Relaxed point defects in Y2Ge2O7 (Fd-3m)

Each is one defect in a periodic cell, named by the atoms that it adds and removes. Nearby atoms may have rearranged, and its site needn't be the most stable one. Unless it was free, the lattice is the bulk crystal's, which may come from another functional.

Zn in place of one Y atom (Ge16O56Y15Zn, charge -1), loosely relaxed in r2SCAN:
88
Lattice="0 9.9153 0 -9.9153 0 0 0 0 9.9153" pbc="T T T"
Ge -4.963 0.002 0
Ge -2.485 2.476 0.007
Ge -7.44 7.428 0.009
Y -2.39 7.536 0.071
O -1.254 3.731 0.751
O -6.195 8.668 0.754
O -8.798 1.108 1.084
O -5.75 1.235 1.231
O -3.751 3.265 1.231
O -8.687 4.172 1.23
O -6.663 6.175 1.235
O -3.692 6.228 1.224
O -0.755 6.188 1.25
O -1.816 1.309 1.314
O -8.642 8.135 1.278
O -3.739 9.165 1.253
O -6.219 3.705 1.717
O -1.315 8.612 1.814
Y -0.075 2.385 2.387
Y -7.514 9.87 2.415
Ge -2.488 0.002 2.482
Ge -4.976 2.476 2.476
Ge -7.447 4.943 2.477
Y -2.478 4.957 2.474
Y -4.957 7.442 2.478
Ge -0.009 7.442 2.481
O -3.75 1.235 3.265
O -8.681 6.183 3.25
O -1.257 0.751 3.735
O -6.216 1.718 3.705
O -8.205 3.714 3.712
O -4.202 3.721 3.716
O -1.229 3.689 3.689
O -6.2 5.719 3.716
O -1.236 6.655 3.745
O -9.164 8.666 3.73
O -6.223 8.69 3.697
O -3.266 8.682 3.745
O -8.69 1.231 4.167
O -3.722 6.198 4.197
Y -4.96 0 4.95
Ge -7.447 2.477 4.934
Y -0.001 4.946 4.94
Ge -0.004 0 4.961
Y -2.48 2.477 4.953
Ge -4.961 4.959 4.958
Y -7.441 7.436 4.95
Ge -2.481 7.44 4.972
O -6.201 3.719 5.716
O -1.235 8.681 5.744
O -6.669 1.241 6.179
O -3.703 1.227 6.217
O -0.759 1.249 6.194
O -8.679 3.243 6.186
O -3.721 4.197 6.196
O -8.69 6.207 6.208
O -5.723 6.199 6.197
O -1.719 6.211 6.213
O -3.709 8.201 6.212
O -8.667 9.156 6.191
O -1.24 3.74 6.66
O -6.182 8.677 6.666
Ge -7.422 0.001 7.419
Y -4.957 2.485 7.441
Ge -0.013 2.491 7.437
Y -7.435 4.953 7.436
Ge -2.481 4.975 7.442
Ge -4.939 7.44 7.442
Y -2.421 0.043 7.51
Y -9.909 7.47 7.477
O -8.658 1.257 8.146
O -3.716 6.203 8.2
O -1.277 1.777 8.644
O -6.193 0.76 8.663
O -9.158 3.727 8.665
O -6.21 3.709 8.689
O -3.25 3.733 8.677
O -1.233 5.747 8.681
O -6.19 6.676 8.675
O -8.151 8.661 8.655
O -4.171 8.686 8.686
O -1.086 8.814 8.797
O -3.732 1.251 9.158
O -8.669 6.191 9.153
Zn -9.644 0.01 9.635
Y -7.475 2.452 9.904
Y -4.946 4.971 9.906
Ge -0.004 4.959 9.914

Zn in place of one Y atom (Ge16O56Y15Zn, charge +1), loosely relaxed in r2SCAN:
88
Lattice="0 9.9153 0 -9.9153 0 0 0 0 9.9153" pbc="T T T"
Ge -2.643 2.626 0.037
Y -2.404 7.509 0.034
O -1.322 3.78 0.731
O -6.194 8.672 0.747
O -8.768 1.116 1.14
O -5.73 1.247 1.217
O -3.805 3.326 1.244
O -8.714 4.184 1.203
O -6.679 6.191 1.215
O -3.709 6.228 1.209
O -0.762 6.214 1.23
O -8.671 8.163 1.224
O -3.714 9.177 1.237
O -1.81 1.368 1.309
O -6.24 3.707 1.7
O -1.27 8.674 1.769
Y -9.878 2.462 2.43
Y -7.482 9.882 2.414
Ge -4.999 2.487 2.471
Ge -7.444 4.953 2.451
Y -2.487 4.992 2.479
Y -4.976 7.432 2.463
Ge -0.003 7.451 2.464
Ge -2.5 9.831 2.541
O -3.696 1.257 3.192
O -8.681 6.193 3.22
O -1.262 0.763 3.739
O -6.199 1.691 3.69
O -8.193 3.702 3.661
O -4.204 3.708 3.71
O -1.228 3.705 3.689
O -6.199 5.721 3.696
O -1.242 6.683 3.711
O -9.154 8.676 3.709
O -6.205 8.693 3.693
O -3.282 8.659 3.752
O -8.707 1.263 4.201
O -3.717 6.198 4.19
Ge -7.402 2.488 4.895
Y -2.493 2.487 4.95
Y -9.908 5.006 4.89
Ge -4.955 4.961 4.938
Y -7.429 7.442 4.932
Y -4.978 0.011 4.954
Ge -2.476 7.422 4.96
Ge -9.913 9.905 4.953
O -6.175 3.716 5.688
O -1.245 8.689 5.718
O -8.619 3.326 6.101
O -3.699 1.215 6.208
O -6.681 1.254 6.167
O -3.697 4.212 6.176
O -8.677 6.212 6.183
O -5.714 6.203 6.184
O -1.694 6.193 6.176
O -3.691 8.191 6.218
O -8.669 9.162 6.178
O -0.785 1.244 6.31
O -1.232 3.689 6.697
O -6.18 8.687 6.653
Ge -9.748 2.546 7.262
Ge -7.433 0.008 7.411
Y -4.977 2.483 7.409
Y -7.391 5 7.412
Ge -2.471 4.997 7.413
Ge -4.952 7.441 7.431
Y -2.501 9.803 7.442
Y -9.887 7.474 7.466
O -8.684 1.289 8.118
O -3.717 6.209 8.185
O -3.234 3.724 8.615
O -6.202 0.769 8.651
O -9.218 3.686 8.651
O -6.22 3.712 8.671
O -1.237 5.748 8.655
O -6.195 6.686 8.658
O -8.16 8.678 8.651
O -4.187 8.701 8.674
O -1.12 8.761 8.737
O -3.724 1.305 9.145
O -8.663 6.181 9.128
O -1.229 1.281 9.798
Ge -4.966 0.012 9.91
Y -7.506 2.426 9.868
Y -5.011 5.01 9.904
Ge -0.024 4.975 9.894
Ge -7.435 7.435 9.898
Zn -9.634 9.653 9.873

Zn in place of one Y atom (Ge16O56Y15Zn, charge +3), loosely relaxed in r2SCAN:
88
Lattice="0 9.9153 0 -9.9153 0 0 0 0 9.9153" pbc="T T T"
O -9.789 1.27 0.126
Ge -2.683 2.593 0.137
Zn -9.815 9.166 0.096
O -1.302 3.721 0.694
O -6.206 8.671 0.751
O -8.778 1.096 1.138
O -5.742 1.251 1.205
O -8.732 4.173 1.186
O -6.688 6.18 1.214
O -3.736 6.216 1.212
O -0.781 6.207 1.229
O -3.726 9.168 1.233
O -1.855 1.378 1.34
O -3.843 3.34 1.274
O -8.643 8.131 1.271
O -6.271 3.695 1.693
O -1.237 8.693 1.734
Y -0.064 2.501 2.449
Ge -5.029 2.497 2.488
Ge -7.465 4.951 2.453
Y -2.519 5.015 2.503
Y -4.979 7.422 2.47
Ge -0.021 7.416 2.5
Y -7.449 9.867 2.468
Ge -2.5 9.892 2.5
O -3.744 1.258 3.202
O -8.701 6.18 3.229
O -8.22 3.694 3.644
O -6.226 1.679 3.692
O -4.23 3.709 3.722
O -1.261 3.723 3.69
O -6.22 5.714 3.694
O -1.266 6.681 3.708
O -9.164 8.672 3.709
O -6.224 8.684 3.691
O -3.266 8.677 3.721
O -1.275 0.775 3.763
O -8.714 1.253 4.173
O -3.736 6.201 4.183
Ge -7.429 2.499 4.887
Ge -4.976 4.964 4.94
Y -0.02 5.007 4.9
Y -7.446 7.424 4.936
Ge -2.494 7.428 4.946
Y -4.963 9.888 4.95
Y -2.521 2.507 4.955
Ge -0.007 9.904 4.952
O -6.193 3.709 5.685
O -1.256 8.686 5.709
O -8.643 3.342 6.072
O -3.734 1.228 6.182
O -6.719 1.26 6.175
O -3.722 4.214 6.193
O -8.701 6.216 6.179
O -5.732 6.202 6.18
O -1.724 6.207 6.181
O -3.726 8.187 6.189
O -8.683 9.167 6.19
O -0.782 1.245 6.35
O -6.193 8.679 6.649
O -1.259 3.708 6.68
Ge -9.777 2.594 7.233
Y -4.964 2.508 7.393
Y -7.412 5.013 7.398
Ge -2.491 4.988 7.423
Ge -4.969 7.429 7.419
Y -0.009 7.468 7.419
Y -2.543 9.796 7.371
Ge -7.417 9.889 7.416
O -8.575 1.378 8.063
O -3.733 6.207 8.19
O -6.154 0.775 8.642
O -9.221 3.723 8.612
O -6.205 6.681 8.649
O -6.226 3.722 8.656
O -3.237 3.711 8.659
O -1.259 5.755 8.656
O -8.182 8.69 8.677
O -4.206 8.687 8.659
O -1.208 8.772 8.707
O -3.566 1.246 9.133
O -8.685 6.205 9.132
Y -7.472 2.502 9.848
Y -5.013 5.008 9.89
Ge -0.035 4.986 9.878
Ge -7.416 7.416 9.892
Y -2.497 7.468 9.906
Ge -4.963 9.903 9.907

Zn in place of one Y atom (Ge16O56Y15Zn, atomic moments summing to 0.9 μB), loosely relaxed in r2SCAN:
88
Lattice="0 9.9153 0 -9.9153 0 0 0 0 9.9153" pbc="T T T"
Ge -2.499 2.487 0.002
Ge -9.914 4.948 0.002
Y -2.398 7.506 0.044
Ge -4.957 9.912 -0.001
O -1.249 3.714 0.758
O -6.189 8.656 0.756
O -8.818 1.105 1.094
O -5.744 1.228 1.234
O -1.761 1.243 1.243
O -3.733 3.241 1.241
O -8.679 4.166 1.235
O -6.663 6.171 1.241
O -3.69 6.218 1.221
O -0.749 6.179 1.258
O -8.612 8.082 1.302
O -3.721 9.157 1.252
O -6.206 3.703 1.716
O -1.286 8.606 1.814
Y -0.022 2.418 2.435
Y -7.514 9.876 2.405
Ge -2.484 0.001 2.49
Ge -4.973 2.469 2.482
Ge -7.44 4.933 2.485
Y -2.48 4.956 2.481
Y -4.947 7.43 2.481
Ge -0.003 7.406 2.507
O -3.73 1.24 3.244
O -8.675 6.171 3.26
O -1.248 0.754 3.721
O -6.209 1.712 3.709
O -8.204 3.699 3.709
O -4.199 3.715 3.716
O -1.226 3.698 3.702
O -6.199 5.713 3.717
O -1.242 6.652 3.746
O -9.159 8.657 3.725
O -6.223 8.687 3.691
O -3.253 8.677 3.738
O -8.683 1.226 4.171
O -3.72 6.197 4.2
Y -4.963 0.005 4.945
Ge -7.438 2.471 4.94
Y -2.483 2.478 4.956
Ge -4.958 4.954 4.958
Y -0.002 4.952 4.968
Y -7.435 7.432 4.964
Ge -2.478 7.437 4.976
Ge 0 9.912 4.959
O -6.199 3.715 5.716
O -1.233 8.682 5.742
O -6.676 1.242 6.189
O -3.709 1.227 6.207
O -0.76 1.249 6.188
O -8.674 3.244 6.183
O -3.717 4.198 6.199
O -8.691 6.214 6.224
O -5.716 6.198 6.197
O -1.718 6.211 6.212
O -3.707 8.204 6.208
O -8.665 9.156 6.194
O -1.238 3.736 6.665
O -6.178 8.678 6.662
Y -4.963 2.477 7.431
Ge 0 2.493 7.411
Y -7.432 4.947 7.435
Ge -2.473 4.975 7.437
Ge -4.94 7.44 7.434
Ge -7.426 9.913 7.429
Y -2.451 0.003 7.464
Y -9.879 7.501 7.509
O -8.679 1.237 8.159
O -3.705 6.208 8.194
O -1.272 1.781 8.642
O -8.104 8.606 8.628
O -6.195 0.754 8.667
O -9.157 3.713 8.665
O -6.209 3.699 8.693
O -3.245 3.734 8.678
O -1.229 5.744 8.687
O -6.169 6.654 8.676
O -4.172 8.68 8.682
O -1.104 8.836 8.808
O -3.728 1.249 9.155
O -8.658 6.178 9.163
Zn -0.148 0.369 9.705
Y -7.477 2.424 9.897
Y -4.938 4.956 9.907
Ge -7.414 7.41 9.909

Zn in place of one Y atom (Ge16O56Y15Zn, charge +2, atomic moments summing to 0.9 μB), loosely relaxed in r2SCAN:
88
Lattice="0 9.9153 0 -9.9153 0 0 0 0 9.9153" pbc="T T T"
Ge -4.956 0.006 0.002
O -1.183 1.099 0.032
Ge -2.726 2.725 0.028
Y -2.408 7.517 0.036
O -1.301 3.691 0.678
O -6.187 8.673 0.747
O -8.801 1.104 1.119
O -5.713 1.258 1.2
O -1.842 1.334 1.209
O -8.725 4.183 1.202
O -6.677 6.19 1.22
O -3.706 6.236 1.207
O -0.766 6.185 1.234
O -8.661 8.134 1.229
O -3.696 9.185 1.243
O -3.826 3.366 1.267
O -6.255 3.7 1.704
O -1.273 8.661 1.786
Y -7.484 9.882 2.413
Y -9.817 2.479 2.473
Ge -5.011 2.489 2.482
Ge -7.445 4.952 2.452
Y -2.496 5.009 2.501
Y -4.982 7.42 2.467
Ge -0.003 7.433 2.475
Ge -2.507 9.789 2.595
O -3.678 1.259 3.178
O -8.684 6.182 3.224
O -1.249 0.75 3.717
O -6.206 1.691 3.687
O -8.193 3.697 3.662
O -4.212 3.698 3.719
O -1.221 3.704 3.674
O -6.199 5.72 3.695
O -1.247 6.674 3.716
O -9.147 8.67 3.706
O -6.214 8.695 3.685
O -3.297 8.643 3.772
O -8.698 1.259 4.194
O -3.711 6.184 4.189
Ge -7.4 2.487 4.903
Y -2.486 2.49 4.949
Ge -4.956 4.96 4.94
Y 0.001 5.008 4.906
Y -7.431 7.441 4.936
Ge -9.903 9.9 4.949
Y -4.993 0.014 4.955
Ge -2.479 7.408 4.967
O -6.173 3.714 5.687
O -1.243 8.683 5.708
O -8.625 3.321 6.096
O -3.704 1.219 6.198
O -6.674 1.26 6.169
O -3.693 4.22 6.174
O -8.682 6.218 6.187
O -5.714 6.203 6.183
O -1.689 6.203 6.181
O -3.693 8.189 6.213
O -8.663 9.16 6.179
O -0.775 1.247 6.285
O -1.245 3.687 6.708
O -6.176 8.692 6.652
Ge -9.753 2.543 7.258
Ge -7.423 0.013 7.407
Y -4.977 2.5 7.387
Y -7.396 4.999 7.405
Ge -2.475 5.019 7.406
Ge -4.95 7.448 7.425
Y -2.497 9.793 7.387
Y -9.875 7.481 7.461
O -8.676 1.287 8.112
O -3.708 6.241 8.181
O -6.164 0.777 8.647
O -9.21 3.683 8.644
O -3.288 3.789 8.612
O -8.131 8.671 8.65
O -6.221 3.715 8.67
O -1.239 5.754 8.66
O -6.187 6.688 8.653
O -4.176 8.724 8.671
O -1.104 8.81 8.744
O -3.603 1.316 9.135
O -8.659 6.184 9.126
Y -7.509 2.425 9.855
Y -5.031 5.044 9.896
Ge -0.016 4.973 9.878
Ge -7.416 7.422 9.896
Zn -9.539 9.531 9.902

V in place of one Y atom (Ge16O56VY15, charge +2), loosely relaxed in r2SCAN:
88
Lattice="0 9.9153 0 -9.9153 0 0 0 0 9.9153" pbc="T T T"
Ge -4.958 0.001 0.004
Y -7.431 2.506 0.043
Ge -2.496 2.491 0.022
Ge -9.911 4.958 0.01
Y -2.41 7.53 0.081
O -1.258 3.752 0.76
O -6.206 8.657 0.758
O -8.875 0.977 0.985
O -8.756 8.309 0.984
O -5.763 1.234 1.24
O -3.757 3.272 1.239
O -8.686 4.153 1.245
O -3.674 6.25 1.215
O -0.731 6.233 1.236
O -1.818 1.326 1.325
O -6.668 6.183 1.259
O -3.734 9.169 1.257
O -6.233 3.698 1.727
O -1.282 8.665 1.777
Y -0.115 2.385 2.385
Y -7.428 0.048 2.514
Ge -2.494 0.022 2.489
Ge -4.968 2.487 2.489
Ge -7.448 4.942 2.495
Y -2.501 4.955 2.485
Y -4.94 7.443 2.495
Ge -0.076 7.452 2.524
O -8.666 6.249 3.181
O -3.757 1.237 3.273
O -6.232 1.725 3.702
O -4.201 3.723 3.724
O -1.229 3.68 3.681
O -6.204 5.719 3.721
O -9.142 8.692 3.663
O -6.208 8.707 3.706
O -3.243 8.683 3.739
O -1.257 0.759 3.753
O -8.221 3.748 3.751
O -1.241 6.657 3.756
O -8.684 1.243 4.155
O -3.719 6.202 4.202
Ge -7.449 2.493 4.946
Y -9.911 4.929 4.933
Y -7.414 7.414 4.938
Ge -9.911 0.009 4.96
Y -2.502 2.484 4.956
Ge -4.958 4.961 4.962
Ge -2.487 7.444 4.974
Y -4.902 9.899 4.963
O -6.204 3.719 5.721
O -1.208 8.673 5.757
O -0.73 1.235 6.235
O -6.67 1.258 6.187
O -3.72 4.202 6.204
O -8.687 6.195 6.196
O -5.705 6.2 6.203
O -1.72 6.218 6.218
O -3.687 8.213 6.217
O -8.641 9.145 6.183
O -3.673 1.215 6.251
O -8.666 3.181 6.251
O -1.24 3.758 6.655
O -6.161 8.658 6.672
Y -4.941 2.495 7.444
Y -7.414 4.936 7.417
Ge -2.487 4.974 7.445
Ge -4.9 7.435 7.435
Y -0.056 7.385 7.383
Ge -7.351 9.91 7.352
Y -2.408 0.083 7.535
Ge -0.079 2.524 7.454
O -3.684 6.22 8.213
O -8.759 0.979 8.319
O -6.208 0.756 8.661
O -1.295 1.784 8.657
O -9.142 3.66 8.693
O -6.21 3.703 8.71
O -3.247 3.743 8.685
O -1.206 5.757 8.672
O -6.159 6.668 8.66
O -8.103 8.67 8.675
O -4.133 8.69 8.689
O -0.86 8.918 8.92
O -8.638 6.179 9.148
O -3.736 1.256 9.172
V -9.341 9.655 9.668
Y -4.904 4.958 9.902
Ge -7.347 7.347 9.911

V in place of one Y atom (Ge16O56VY15, charge -2, atomic moments summing to 3.6 μB), loosely relaxed in r2SCAN:
88
Lattice="0 9.9153 0 -9.9153 0 0 0 0 9.9153" pbc="T T T"
Ge -4.967 0.003 0.001
Ge -2.485 2.477 0.004
Ge -0.004 4.957 0.001
Ge -7.426 7.41 0.004
Y -2.406 7.517 0.061
O -1.254 3.728 0.758
O -6.205 8.667 0.766
O -8.721 1.176 1.172
O -5.744 1.238 1.235
O -3.742 3.265 1.238
O -8.685 4.177 1.232
O -6.668 6.188 1.245
O -3.698 6.222 1.229
O -0.761 6.186 1.25
O -8.704 8.179 1.222
O -1.783 1.285 1.283
O -3.742 9.165 1.253
O -6.213 3.713 1.716
O -1.329 8.603 1.809
Y -0.069 2.402 2.401
Y -7.482 9.894 2.446
Ge -2.485 0.006 2.476
Ge -4.976 2.48 2.479
Ge -7.447 4.944 2.479
Y -2.48 4.958 2.473
Y -4.949 7.442 2.478
Ge -0.021 7.442 2.484
O -8.673 6.201 3.238
O -3.741 1.24 3.26
O -1.255 0.757 3.727
O -6.212 1.715 3.712
O -8.21 3.723 3.72
O -4.199 3.72 3.72
O -1.238 3.696 3.695
O -6.201 5.722 3.718
O -1.234 6.645 3.747
O -9.156 8.67 3.717
O -6.206 8.685 3.712
O -3.273 8.685 3.744
O -8.686 1.235 4.171
O -3.72 6.198 4.191
Ge -7.447 2.48 4.941
Y -0.003 4.944 4.942
Ge -0.003 0.002 4.955
Y -2.48 2.475 4.957
Ge -4.961 4.959 4.957
Y -7.437 7.433 4.951
Ge -2.482 7.443 4.972
Y -4.939 9.911 4.965
O -6.2 3.72 5.723
O -1.232 8.681 5.736
O -6.667 1.247 6.187
O -3.699 1.23 6.216
O -0.762 1.253 6.183
O -8.673 3.243 6.199
O -3.719 4.195 6.195
O -8.683 6.197 6.192
O -5.721 6.201 6.197
O -1.717 6.21 6.209
O -3.711 8.202 6.207
O -8.664 9.151 6.18
O -1.236 3.748 6.648
O -6.183 8.677 6.662
Ge -7.425 0.006 7.409
Y -4.948 2.478 7.438
Ge -0.021 2.486 7.441
Y -7.439 4.955 7.429
Ge -2.481 4.973 7.441
Ge -4.935 7.442 7.44
Y -2.407 0.062 7.515
Y -0.003 7.453 7.451
O -8.702 1.224 8.177
O -3.711 6.209 8.197
O -1.325 1.806 8.606
O -8.145 8.643 8.641
O -6.206 0.766 8.667
O -9.155 3.718 8.67
O -6.205 3.713 8.684
O -3.272 3.745 8.682
O -1.233 5.735 8.68
O -6.182 6.66 8.676
O -4.174 8.687 8.688
O -1.134 8.737 8.735
O -8.665 6.182 9.147
O -3.743 1.256 9.16
V -9.523 9.757 9.746
Y -7.481 2.45 9.897
Y -4.936 4.97 9.909

V in place of one Y atom (Ge16O56VY15, charge -1, atomic moments summing to 2.7 μB), loosely relaxed in r2SCAN:
88
Lattice="0 9.9153 0 -9.9153 0 0 0 0 9.9153" pbc="T T T"
Y -7.456 2.459 0
Ge -2.485 2.47 0.021
Y -4.948 4.967 0.001
Ge -0.003 4.959 0.002
Ge -7.445 7.43 0.022
Ge -4.956 9.911 0.002
Y -2.399 7.516 0.06
O -1.251 3.729 0.755
O -6.186 8.663 0.755
O -8.749 1.166 1.114
O -5.734 1.233 1.23
O -3.749 3.262 1.233
O -8.681 4.18 1.229
O -6.653 6.166 1.233
O -3.695 6.22 1.232
O -1.812 1.311 1.327
O -0.756 6.185 1.253
O -8.603 8.102 1.328
O -3.73 9.159 1.252
O -6.212 3.703 1.723
O -1.292 8.623 1.792
Y -0.056 2.389 2.397
Y -7.526 9.859 2.397
Ge -4.972 2.471 2.479
Ge -7.444 4.943 2.479
Y -2.475 4.956 2.478
Y -4.959 7.44 2.478
Ge -0.007 7.438 2.483
Ge -2.476 9.909 2.482
O -3.746 1.228 3.263
O -8.687 6.169 3.264
O -1.255 0.748 3.742
O -6.209 1.716 3.71
O -8.2 3.706 3.71
O -4.198 3.716 3.719
O -1.227 3.691 3.697
O -6.199 5.717 3.718
O -1.239 6.656 3.742
O -9.167 8.66 3.743
O -6.224 8.689 3.697
O -3.259 8.676 3.742
O -8.687 1.227 4.176
O -3.721 6.194 4.2
Y -4.963 0.004 4.938
Ge -7.442 2.473 4.934
Y -2.482 2.47 4.945
Y -9.911 4.951 4.938
Y -7.444 7.433 4.945
Ge -4.959 4.956 4.959
Ge -2.48 7.435 4.973
Ge -0.002 9.913 4.965
O -6.2 3.715 5.716
O -1.236 8.679 5.744
O -6.667 1.238 6.181
O -3.711 1.228 6.206
O -0.761 1.249 6.203
O -8.678 3.248 6.182
O -3.72 4.195 6.199
O -8.687 6.203 6.206
O -5.719 6.195 6.199
O -1.721 6.201 6.212
O -3.715 8.194 6.211
O -8.666 9.154 6.203
O -1.247 3.725 6.671
O -6.19 8.667 6.671
Y -4.955 2.482 7.437
Ge -0.007 2.507 7.423
Y -7.432 4.96 7.438
Ge -2.481 4.97 7.446
Ge -4.945 7.434 7.446
Ge -7.407 9.909 7.422
Y -2.445 0.021 7.484
Y -9.897 7.468 7.482
O -8.64 1.275 8.138
O -3.723 6.192 8.204
O -6.182 0.759 8.662
O -1.218 1.733 8.7
O -9.156 3.733 8.662
O -6.198 3.717 8.683
O -3.235 3.713 8.673
O -1.236 5.735 8.684
O -6.203 6.68 8.673
O -8.183 8.698 8.701
O -4.18 8.679 8.683
O -1.164 8.75 8.734
O -3.719 1.243 9.156
O -8.672 6.197 9.156
V -9.741 0.166 9.493

V in place of one Y atom (Ge16O56VY15, charge +1, atomic moments summing to 0.9 μB), loosely relaxed in r2SCAN:
88
Lattice="0 9.9153 0 -9.9153 0 0 0 0 9.9153" pbc="T T T"
Ge -4.956 0.002 0.003
Y -7.442 2.488 0.019
Ge -2.488 2.484 0.012
Ge -9.908 4.959 0.004
Ge -7.375 7.367 0.019
Y -2.401 7.53 0.085
O -1.248 3.739 0.749
O -6.197 8.659 0.764
O -8.804 1.003 1.004
O -8.737 8.259 1.102
O -5.748 1.236 1.237
O -3.744 3.268 1.237
O -8.677 4.158 1.237
O -3.672 6.241 1.218
O -0.736 6.21 1.24
O -1.807 1.308 1.309
O -6.662 6.181 1.258
O -3.734 9.167 1.256
O -6.217 3.703 1.723
O -1.311 8.627 1.799
Y -0.095 2.363 2.364
Y -7.441 0.019 2.489
Ge -2.488 0.011 2.485
Ge -4.961 2.483 2.484
Ge -7.44 4.938 2.49
Y -2.477 4.954 2.477
Y -4.935 7.44 2.493
Ge -0.038 7.456 2.497
O -8.658 6.23 3.196
O -3.744 1.236 3.269
O -1.248 0.749 3.739
O -6.218 1.722 3.703
O -8.208 3.736 3.737
O -4.191 3.721 3.721
O -1.214 3.669 3.671
O -6.195 5.719 3.721
O -9.141 8.678 3.699
O -6.202 8.694 3.712
O -3.25 8.683 3.745
O -1.225 6.653 3.752
O -8.677 1.236 4.159
O -3.712 6.197 4.198
Ge -7.44 2.489 4.939
Y -9.897 4.922 4.924
Y -7.419 7.419 4.946
Ge -9.908 0.003 4.96
Y -2.478 2.477 4.954
Ge -4.953 4.958 4.959
Ge -2.48 7.44 4.967
Y -4.909 9.903 4.963
O -6.195 3.72 5.72
O -1.215 8.673 5.757
O -3.672 1.219 6.242
O -0.736 1.239 6.212
O -6.663 1.257 6.182
O -8.658 3.195 6.232
O -3.712 4.197 6.198
O -8.685 6.193 6.194
O -5.705 6.201 6.202
O -1.717 6.213 6.214
O -3.693 8.206 6.213
O -8.648 9.145 6.195
O -1.224 3.752 6.654
O -6.169 8.671 6.677
Ge -7.376 0.018 7.368
Y -4.936 2.493 7.443
Y -7.417 4.944 7.422
Ge -2.48 4.966 7.441
Ge -4.91 7.439 7.439
Y -0.059 7.382 7.382
Y -2.402 0.083 7.53
Ge -0.039 2.496 7.457
O -3.693 6.212 8.206
O -8.738 1.1 8.261
O -1.312 1.798 8.627
O -6.197 0.763 8.66
O -9.142 3.698 8.679
O -6.202 3.71 8.697
O -3.25 3.744 8.684
O -1.215 5.756 8.673
O -6.169 6.676 8.672
O -8.104 8.694 8.695
O -4.132 8.689 8.689
O -0.89 8.889 8.889
O -8.648 6.194 9.146
O -3.734 1.254 9.167
V -9.37 9.651 9.652
Y -4.909 4.961 9.903

V in place of one Y atom (Ge16O56VY15, charge +3, atomic moments summing to 0.9 μB), loosely relaxed in r2SCAN:
88
Lattice="0 9.9153 0 -9.9153 0 0 0 0 9.9153" pbc="T T T"
Ge -4.951 0.001 0.003
Y -7.431 2.492 0.028
Ge -9.905 4.957 0.004
Y -2.423 7.51 0.067
O -1.26 3.743 0.76
O -6.2 8.655 0.752
O -8.908 0.975 0.981
O -8.745 8.314 0.98
O -5.763 1.233 1.237
O -3.739 3.251 1.246
O -8.682 4.15 1.243
O -3.669 6.242 1.217
O -0.73 6.239 1.237
O -1.857 1.322 1.319
O -6.662 6.178 1.257
O -3.726 9.168 1.263
O -6.219 3.7 1.715
O -1.279 8.686 1.781
Y -0.044 2.427 2.432
Y -7.427 0.028 2.498
Ge -4.974 2.482 2.488
Ge -7.44 4.943 2.491
Y -2.497 4.962 2.494
Y -4.941 7.43 2.494
Ge -0.061 7.447 2.527
Ge -2.517 9.894 2.535
O -8.661 6.241 3.181
O -3.738 1.242 3.256
O -1.256 0.76 3.741
O -6.219 1.713 3.703
O -8.216 3.727 3.729
O -4.201 3.716 3.718
O -1.22 3.681 3.682
O -6.201 5.713 3.718
O -1.241 6.665 3.75
O -9.138 8.689 3.661
O -6.205 8.704 3.703
O -3.254 8.667 3.754
O -8.682 1.241 4.152
O -3.713 6.197 4.204
Ge -7.441 2.489 4.944
Y -9.906 4.939 4.933
Y -7.41 7.408 4.941
Ge -9.905 0.004 4.958
Y -2.495 2.493 4.963
Ge -4.955 4.958 4.96
Ge -2.483 7.436 4.981
Y -4.919 9.902 4.976
O -6.201 3.717 5.716
O -1.205 8.674 5.758
O -3.669 1.216 6.241
O -0.727 1.236 6.238
O -6.663 1.256 6.18
O -8.66 3.181 6.242
O -3.713 4.204 6.199
O -8.685 6.195 6.193
O -5.696 6.199 6.202
O -1.703 6.211 6.211
O -3.671 8.209 6.227
O -8.635 9.148 6.182
O -1.24 3.749 6.665
O -6.15 8.659 6.668
Ge -7.341 9.911 7.342
Y -4.941 2.491 7.429
Ge -0.062 2.526 7.446
Y -7.415 4.941 7.407
Ge -2.481 4.981 7.435
Ge -4.896 7.433 7.433
Y -0.037 7.383 7.382
Y -2.422 0.065 7.508
O -3.671 6.227 8.209
O -8.748 0.977 8.321
O -6.202 0.752 8.658
O -1.29 1.788 8.677
O -9.139 3.659 8.69
O -6.207 3.702 8.705
O -3.258 3.757 8.67
O -1.204 5.756 8.673
O -6.149 6.665 8.66
O -8.095 8.666 8.67
O -4.126 8.692 8.691
O -0.85 8.932 8.931
O -8.634 6.179 9.149
O -3.729 1.263 9.169
V -9.316 9.645 9.656
Ge -2.518 2.535 9.893
Y -4.917 4.98 9.899
Ge -7.338 7.339 9.912
